Relaxed structures: amorphous Zr68Al17Sc15 oxide

A learned potential made each cell by melting and quenching, and DFT then relaxed it at 0 K.

A cell of the glass, with its volume free (Al6O66Sc6Zr24), relaxed in r2SCAN+rVV10:
102
Lattice="10.8124 0 0 0 10.8124 0 0 0 10.8124" pbc="T T T"
O 10.28 10.477 0.031
O 9.988 7.595 0.124
O 5.3 0.331 0.363
Sc 3.486 6.555 0.365
O 7.392 9.292 0.38
Zr 7.997 7.395 0.526
O 8.254 5.266 0.576
O 8.002 0.892 0.714
O 1.528 4.552 0.665
Sc 6.079 4.757 0.708
Al 0.285 6.148 0.697
O 2.306 10.352 0.705
O 9.848 2.968 0.763
O 1.571 7.313 0.903
O 5.295 2.858 0.992
Sc 3.262 3.285 1.102
O 4.418 8.169 1.078
O 1.308 2.094 1.332
Al 6.655 10.663 1.382
O 4.163 5.044 1.485
O 6.694 6.433 1.948
Al 0.42 3.697 2.103
O 10.373 5.361 2.074
Zr 8.498 1.971 2.327
Zr 1.954 0.466 2.642
O 7.343 3.699 2.63
O 6.569 1.134 2.714
O 8.729 7.626 2.686
O 6.253 9.546 2.749
O 0.362 9.997 2.721
O 3.507 2.275 2.93
Zr 8.539 5.387 2.936
Sc 5.46 2.73 3.161
O 9.982 2.951 3.323
O 1.533 4.346 3.424
Zr 6.469 7.687 3.493
O 3.191 10.095 3.591
O 8.748 0.328 3.706
Zr 9.652 9.278 3.727
O 1.282 1.592 4.157
O 4.643 7.386 4.325
O 1.632 7.506 4.473
Zr 6.588 10.721 4.477
O 7.03 5.935 4.555
Sc 2.61 3.202 4.692
O 9.635 5.454 4.69
O 4.954 3.915 4.847
O 7.671 8.828 4.784
O 5.775 1.644 4.98
Zr 0.948 5.713 5.016
Zr 3.171 8.77 4.975
Zr 10.555 2.197 5.319
O 2.879 5.249 5.585
Zr 4.793 5.808 5.592
O 10.07 9.261 5.666
O 4.967 9.897 5.665
O 0.805 3.668 5.904
O 8.523 3.109 5.995
Al 5.162 2.708 6.193
Zr 8.213 5.189 6.22
O 7.412 10.78 6.424
Al 8.351 8.91 6.54
O 1.423 0.908 6.618
O 3.48 2.585 6.584
O 9.806 0.918 6.726
O 8.841 7.105 6.735
O 2.122 9.059 6.724
O 6.257 5.451 7.04
O 0.661 6.343 7.109
O 4.172 7.125 7.127
O 6.745 8.445 7.225
Zr 0.36 10.144 7.283
Zr 8.075 1.668 7.441
O 6.103 2.478 7.617
Zr 5.657 10.136 7.586
Zr 2.271 7.291 7.955
Zr 2.548 1.656 8.125
O 8.931 4.863 8.12
O 9.158 9.461 8.152
Zr 9.805 6.939 8.484
Zr 5.961 6.995 8.455
O 4.168 0.459 8.615
O 0.514 8.338 8.731
O 6.914 0.482 8.908
O 1.205 0.222 9.079
O 1.085 2.909 9.109
O 5.249 8.834 9.123
O 9.236 1.888 9.232
O 2.607 5.72 9.267
O 7.874 7.098 9.335
Al 1.427 4.523 9.683
O 2.743 8.387 9.677
O 3.592 2.71 9.846
Zr 5.487 1.965 9.855
Zr 8.849 3.947 9.942
O 10.672 5.41 9.855
Sc 8.474 10.438 9.898
O 6.923 3.492 9.962
O 5.401 6.132 10.185
Zr 0.203 1.506 10.431
Zr 0.954 8.997 10.704
Zr 4.092 9.59 10.662

A cell of the glass, with its volume free (Al6O63Sc4Zr24), relaxed in r2SCAN+rVV10:
97
Lattice="10.548 0 0 0 10.548 0 0 0 10.548" pbc="T T T"
O 5.055 3.827 0.169
Zr 8.039 8.371 0.231
O 1.74 9.429 0.202
O 5.853 1.297 0.295
O 9.11 10.341 0.428
O 7.521 4.789 0.468
Sc 0.791 0.804 0.638
O 0.775 3.018 0.556
O 1.208 6.626 0.646
O 8.323 2.257 0.691
Zr 2.913 7.848 0.681
O 4.034 6.043 0.803
O 6.656 7.024 1.273
Zr 6.551 3.02 1.352
Zr 4.101 0.783 1.496
O 4.401 9.31 1.712
O 9.216 7.233 1.834
O 9.572 4.62 1.926
O 2.227 4.494 2.085
Al 7.958 5.686 2.06
O 2.232 0.885 2.243
O 7.486 9.228 2.175
Zr 8.479 0.579 2.333
O 10.253 1.43 2.337
O 4.632 2.581 2.386
Zr 4.201 4.709 2.622
Sc 0.6 6.501 2.599
Zr 0.549 3.328 2.712
O 2.425 7.6 2.702
O 6.493 4.494 2.757
Zr 5.703 8.241 2.827
O 6.95 1.685 2.979
O 4.986 6.461 3.375
O 7.84 6.267 3.777
Zr 8.719 8.118 3.75
Al 2.06 0.928 4.028
O 0.501 5.009 4.096
O 0.096 7.788 4.109
O 8.83 10.227 4.125
Al 2.775 8.4 4.224
O 1.185 2.397 4.341
Sc 5.542 2.284 4.42
O 3.752 1.215 4.538
O 4.504 4.155 4.497
O 4.429 8.962 4.473
O 6.821 8.525 4.602
O 1.776 9.826 4.607
Zr 6.258 5.344 4.87
O 6.746 3.433 5.577
O 6.156 0.568 5.668
O 2.325 7.49 5.652
Al 5.53 8.346 5.819
O 5.146 6.645 6.017
Zr 8.003 10.175 6.037
Zr 0.544 4.717 6.059
O 8.983 8.257 6.056
Zr 0.572 8.605 6.053
Zr 4.173 0.39 6.349
O 9.579 3.328 6.343
O 10.255 10.452 6.329
O 7.617 5.609 6.42
O 2.591 5.097 6.61
O 1.354 3.005 7.017
O 2.3 0.479 7.133
O 4.313 2.434 7.066
O 10.483 6.434 7.072
O 4.313 8.856 7.098
O 6.771 8.781 7.179
Al 2.974 3.534 7.287
Zr 7.872 3.674 7.298
Zr 3.485 6.789 7.358
Zr 0.079 1.513 7.476
O 8.334 0.799 7.625
Zr 8.224 7.027 7.684
O 1.513 8.496 7.961
O 4.799 0.282 8.425
O 4.913 5.613 8.402
O 6.691 2.653 8.736
O 8.425 5.099 8.688
Al 5.595 9.123 8.657
O 9.354 2.557 8.9
Zr 2.568 10.057 8.897
O 3.06 3.551 9.055
Sc 0.601 6.966 9.056
O 0.758 0.68 9.168
Zr 4.723 2.276 9.191
O 2.56 6.411 9.188
O 6.801 7.358 9.252
O 9.349 7.825 9.306
O 0.419 4.949 9.428
Zr 7.825 1.035 9.59
O 4.12 8.579 9.621
O 6.92 9.759 9.718
Zr 5.74 5.783 10.147
O 3.218 1.136 10.314
Zr 9.403 4.005 10.302
Zr 2.136 4.697 10.46

A cell of the glass, with its volume free (Al6O66Sc6Zr24), relaxed in r2SCAN+rVV10:
102
Lattice="10.6927 0 0 0 10.6927 0 0 0 10.6927" pbc="T T T"
Zr 9.962 3.821 0.345
O 2.321 6.232 0.399
O 3.538 2.616 0.528
Sc 10.108 10.61 0.471
O 4.939 7.654 0.638
O 4.914 4.743 0.656
O 4.52 0.383 0.758
O 7.937 4.098 0.774
O 1.258 3.997 1.011
O 9.259 1.786 1.194
O 2.783 9.538 1.167
O 6.5 9.701 1.184
Zr 2.488 0.92 1.287
Al 7.869 8.573 1.339
Al 4.66 9.357 1.251
Zr 7.223 0.894 1.367
O 10.02 5.604 1.374
O 0.924 7.862 1.894
O 8.796 9.981 2.036
Zr 1.23 5.788 2.204
O 7.334 7.154 2.219
Zr 4.447 3.508 2.316
O 0.646 0.144 2.364
Sc 8.29 5.324 2.466
Zr 5.296 6.677 2.518
O 5.801 2.023 2.554
O 3.521 5.541 2.779
O 2.872 2.113 2.862
O 4.775 8.76 2.948
O 9.666 3.589 3.045
O 6.313 4.859 3.018
Zr 9.855 1.529 3.155
O 7.871 1.145 3.541
Zr 0.577 8.982 3.527
O 9.394 8.321 3.878
O 0.313 6.239 3.991
O 1.853 4.319 4.171
O 2.493 8.969 4.308
Sc 8.148 9.864 4.33
O 4.476 3.474 4.384
Al 4.29 9.62 4.409
O 0.592 2.184 4.519
O 8.63 5.515 4.524
O 5.234 6.598 4.565
Zr 5.951 1.811 4.673
Zr 10.603 4.298 4.731
O 9.978 0.075 4.818
O 3.679 0.589 4.817
O 6.06 10.378 4.791
Zr 2.675 2.456 4.94
Sc 3.574 5.425 4.99
Zr 6.649 5.196 5.272
O 7.071 3.224 5.384
Zr 9.399 7.189 5.624
O 7.593 8.338 5.609
O 0.456 8.311 5.778
Al 10.647 1.245 6.032
Al 2.286 8.417 5.976
O 2.65 6.733 6.221
O 4.309 9.095 6.177
O 9.835 2.841 6.385
O 4.527 2.114 6.507
O 2.778 4.07 6.522
O 1.692 1.512 6.632
O 5.172 5.026 6.597
O 10.592 5.404 6.592
Zr 6.345 9.42 6.824
O 7.679 0.253 6.887
O 7.937 5.799 6.949
Zr 3.537 0.265 7.081
O 2.009 9.636 7.211
Al 4.36 3.686 7.319
O 9.253 8.04 7.599
O 10.275 0.546 7.728
Zr 9.024 4.228 7.653
Zr 1.696 5.7 7.675
Sc 0.207 9.101 7.935
O 5.276 0.084 8.166
O 7.376 3.208 8.293
O 6.401 8.114 8.366
Zr 8.224 1.259 8.534
Zr 1.024 1.856 8.692
O 1.091 7.293 8.672
O 3.507 5.711 8.794
O 2.891 1.079 8.9
O 1.497 3.877 8.906
O 4.626 3.369 9.036
Zr 8.222 7.03 8.993
O 9.755 2.673 9.177
O 9.403 5.262 9.35
Zr 4.846 7.186 9.355
O 3.473 8.566 9.366
O 6.566 5.89 9.516
Sc 4.721 1.331 9.726
O 0.484 9.501 9.919
O 8.429 0.098 10.079
Zr 6.457 4.006 10.076
O 6.611 1.886 10.361
Zr 2.937 4.395 10.356
O 8.628 8.034 10.585
Zr 1.885 8.182 10.561
O 0.931 1.364 10.671

A cell of the glass, with its volume free (Al6O66Sc6Zr24), relaxed in r2SCAN+rVV10:
102
Lattice="10.6802 0 0 0 10.6802 0 0 0 10.6802" pbc="T T T"
O 10.327 9.553 0.009
Zr 1.165 0.324 0.092
Zr 10.569 4.162 0.215
O 6.026 2.398 0.272
O 3.194 0.386 0.479
Sc 3.854 8.916 0.563
O 1.882 8.896 0.664
O 5.159 4.692 0.78
O 3.899 6.905 0.808
Sc 8.164 7.33 0.999
O 10.307 6.507 1.128
O 8.295 0.622 1.152
O 8.692 3.573 1.304
Zr 6.642 10.17 1.328
O 7.323 5.635 1.641
O 6.37 8.097 1.572
O 3.325 2.879 1.737
Al 5.094 3.072 1.717
O 1.112 0.826 2.105
Zr 9.65 1.725 2.107
O 0.476 3.564 2.053
Sc 5.323 6.368 2.116
O 4.51 9.719 2.27
Zr 3.321 0.791 2.491
O 5.343 1.368 2.466
O 9 8.164 2.714
O 1.687 5.868 2.939
O 6.078 3.604 3.117
Sc 7.988 4.392 3.101
Zr 2.132 3.805 3.227
Zr 10.504 6.723 3.23
O 9.758 0.077 3.422
O 6.839 10.294 3.39
O 4.284 7.379 3.544
O 8.345 2.419 3.628
O 3.939 4.898 3.551
O 2.674 10.16 3.927
O 9.693 5.042 4.053
Zr 6.556 1.639 4.202
O 3.036 2.083 4.179
O 6.787 5.7 4.339
Zr 4.789 9.163 4.294
Zr 8.504 9.49 4.386
Zr 0.865 0.281 4.467
O 0.387 2.276 4.508
O 0.996 7.695 4.548
Al 5.378 4.58 4.565
Zr 2.86 6.462 4.752
O 1.692 4.667 5.218
O 8.982 7.519 5.168
O 6.58 8.506 5.152
O 4.986 0.412 5.435
Al 7.302 6.932 5.468
O 7.695 0.479 5.569
O 5.801 3.123 5.584
Zr 10.506 3.87 5.606
Al 3.515 1.426 5.742
O 10.318 9.783 5.712
O 3.7 8.257 5.782
O 4.597 5.468 5.957
O 2.053 0.515 6.256
Zr 10.626 7.865 6.358
O 10.199 5.757 6.788
O 1.84 7.022 6.813
O 9.01 3.362 6.885
O 3.462 2.656 6.96
O 7.301 6.423 7.142
Zr 6.587 10.591 7.144
Zr 5.006 3.978 7.36
O 7.942 8.99 7.585
O 0.823 3.4 7.714
Zr 3.554 7.922 7.77
O 5.368 8.984 7.813
Al 1.811 0.213 7.924
O 3.147 4.935 8.011
O 5.442 1.25 8.071
Sc 8.576 5.082 8.055
Zr 1.18 5.497 8.067
O 8.163 0.791 8.421
Sc 9.653 2.173 8.419
O 10.494 8.232 8.41
O 0.165 0.379 8.528
Al 2.509 3.116 8.472
O 6.628 4.157 8.573
O 2.605 9.477 8.568
Zr 6.732 7.648 8.699
O 4.87 6.707 8.947
Zr 9.17 9.814 8.999
O 2.422 1.422 9.086
O 4.152 3.348 9.369
O 10.406 5.766 9.44
O 2.217 6.892 9.396
O 8.968 3.692 9.544
Zr 4.615 1.362 9.824
O 7.694 6.163 9.831
O 1.797 4.255 10.03
Zr 3.663 5.382 10.129
O 7.792 8.797 10.206
Zr 0.586 7.709 10.356
O 5.4 10.173 10.411
Zr 7.156 4.193 10.604
O 10.585 1.999 10.652

A cell of the glass, with its volume free (Al6O63Sc4Zr24), relaxed in r2SCAN+rVV10:
97
Lattice="10.5734 0 0 0 10.5734 0 0 0 10.5734" pbc="T T T"
O 3.6 0.847 0.182
Zr 10.02 1.017 0.29
Zr 5.017 4.924 0.263
O 6.556 10.354 0.275
Zr 10.029 8.233 0.528
Al 6.44 8.601 0.505
Zr 5.719 1.603 0.637
O 1.045 9.693 0.585
O 1.273 6.932 0.721
O 4.305 3.224 1.075
O 8.096 8.229 1.08
Sc 7.99 4.157 1.17
O 1.701 4.303 1.178
Zr 2.469 2.314 1.315
O 9.866 2.686 1.473
O 6.477 5.553 1.55
O 9.576 5.68 1.602
O 4.072 6.241 1.594
O 7.144 2.364 1.827
O 9.081 0.177 2.03
O 3.284 9.171 2.002
Zr 2.252 5.994 2.244
O 5.982 8.466 2.26
O 4.994 0.724 2.412
O 1.643 0.957 2.514
O 10.128 8.423 2.596
Zr 1.368 9.412 2.738
Zr 8.835 1.92 3.002
Zr 8.079 8.959 3.027
Al 4.687 9.521 3.113
Zr 5.62 6.56 3.217
O 8.256 4.142 3.338
Al 9.079 5.763 3.295
O 7.809 7.019 3.603
O 1.809 7.496 3.565
O 2.72 2.956 3.722
O 3.627 5.534 3.936
O 6.331 10.108 4.096
Al 5.194 1.16 4.162
O 5.348 2.928 4.193
O 10.405 1.878 4.308
O 4.529 8.035 4.253
O 3.641 0.13 4.466
Al 3.949 3.927 4.548
O 10.324 5.613 4.477
O 0.91 10.116 4.527
Zr 1.797 1.48 4.723
O 7.805 1.661 4.83
O 6.101 5.446 4.916
O 8.874 9.644 4.885
Sc 7.135 3.661 4.96
Zr 2.88 7.165 5.285
O 5.402 1.074 6.037
O 8.865 3.732 6.024
Zr 7.151 10.332 5.965
Zr 10.551 9.232 6.135
Zr 9.569 1.89 6.195
O 0.998 3.044 6.211
O 2.133 8.75 6.233
O 4.103 4.153 6.326
O 1.83 5.778 6.319
Zr 10.448 5.161 6.366
Al 5.6 5.445 6.613
Sc 3.752 10.076 6.571
O 10.074 7.306 6.714
O 4.234 6.68 6.827
O 2.924 1.343 6.895
O 0.337 0.444 6.987
O 5.681 9.324 7.053
O 6.398 3.825 7.177
O 7.883 1.209 7.343
O 8.441 9.279 7.355
Zr 4.84 2.391 7.527
O 6.607 6.578 7.542
O 8.88 5.278 7.802
Sc 2.969 5.14 7.858
Zr 1.459 2.392 8.147
Zr 8.471 7.241 8.068
O 9.968 2.602 8.158
Zr 8.103 3.431 8.521
Zr 5.108 7.841 8.45
O 3.452 9.231 8.509
O 3.331 3.234 8.66
O 1.133 4.603 8.669
O 5.766 1.406 8.981
Zr 7.618 10.502 9.033
O 4.335 5.893 9.211
O 7.014 8.317 9.33
O 9.827 6.921 9.602
O 8.337 1.643 9.927
O 9.382 9.842 9.868
O 6.543 3.78 10.098
O 9.084 4.26 10.076
O 1.214 1.875 10.202
Zr 0.21 5.19 10.456
O 4.78 8.292 10.457
Zr 3.113 9.546 10.525

A cell of the glass, with its volume free (Al6O66Sc6Zr24), relaxed in r2SCAN+rVV10:
102
Lattice="10.7525 0 0 0 10.7525 0 0 0 10.7525" pbc="T T T"
Zr 6.74 3.583 0.124
O 8.708 3.803 0.07
O 0.936 3.16 0.223
Zr 6.735 6.927 0.245
Zr 0.077 7.594 0.271
O 5.312 10.107 0.304
O 2.115 7.026 0.394
O 10.53 5.595 0.594
O 1.435 0.174 0.697
Zr 7.249 10.731 0.837
Zr 1.781 4.899 1.023
O 5.834 5.294 1.115
Zr 0.099 1.61 1.313
Zr 3.683 8.561 1.261
O 7.194 8.664 1.444
O 9.034 0.922 1.704
O 10.052 8.473 1.833
O 8.029 6.237 1.916
O 2.987 3.712 2.049
O 6.719 3.205 2.161
Sc 9.69 5.207 2.549
O 1.983 8.474 2.495
O 4.695 7.386 2.627
O 10.297 3.24 2.661
O 4.003 10.171 2.683
O 6.781 0.488 2.802
O 0.999 5.725 2.826
Zr 8.446 8.193 2.949
Zr 6.515 5.133 3.028
O 1.208 1.272 3.114
Sc 8.075 2.093 3.263
Al 3.614 3.112 3.499
Zr 2.092 10.243 3.504
Al 5.249 0.294 3.562
O 8.158 4.302 3.936
O 9.7 6.833 3.957
O 4.644 1.816 4.127
O 6.987 7.028 4.091
Zr 1.06 7.263 4.149
O 4.809 4.261 4.237
Zr 0.413 2.804 4.485
Zr 5.138 7.935 4.485
O 0.522 9.392 4.484
O 9.599 1.471 4.576
O 8.602 9.334 4.839
O 2.458 3.109 4.859
O 3.032 8.302 4.865
O 5.592 9.942 4.905
O 7.106 2.113 5.251
O 2.823 0.035 5.372
Al 5.565 2.909 5.42
O 1.996 5.853 5.35
O 10.299 4.233 5.692
O 4.83 6.51 5.807
Sc 8.745 7.347 5.824
Zr 10.248 10.656 5.773
Zr 3.614 4.922 5.981
O 0.706 1.585 6.217
Zr 8.226 3.75 6.249
O 0.035 7.271 6.163
O 6.273 4.4 6.312
Zr 7.122 10.059 6.304
O 6.785 8.063 6.429
Zr 2.666 1.553 6.636
O 4.324 2.799 6.754
Zr 2.83 9.005 6.76
O 8.753 0.346 7.01
O 8.272 5.777 7.037
Zr 0.607 5.407 7.106
O 2.217 4.2 7.319
O 0.896 9.793 7.259
Zr 6.241 6.311 7.524
O 9.143 8.549 7.567
O 1.949 7.431 7.785
O 4.363 8.142 7.829
Al 0.173 8.144 7.87
O 3.357 10.688 7.945
O 8.156 2.932 7.983
O 4.41 5.4 8.048
O 6.248 10.669 7.96
O 10.554 4.039 8.456
O 2.122 2.006 8.738
O 10.65 6.527 8.717
Sc 8.447 1.18 8.903
Zr 3.699 3.597 8.872
O 6.678 8.041 9.061
Al 8.376 8.581 9.137
Zr 5.026 9.571 9.148
Al 0.567 2.761 9.296
Sc 3.224 6.872 9.309
Sc 9.173 5.208 9.531
O 6.963 5.411 9.468
O 0.254 8.992 9.549
Zr 1.556 10.588 9.505
O 10.456 1.254 9.618
O 8.327 10.101 9.944
O 5.026 2.926 10
O 2.753 4.933 9.97
O 3.012 9.231 10.018
O 8.79 7.28 10.268
O 7.174 1.589 10.432
O 4.758 7.484 10.563
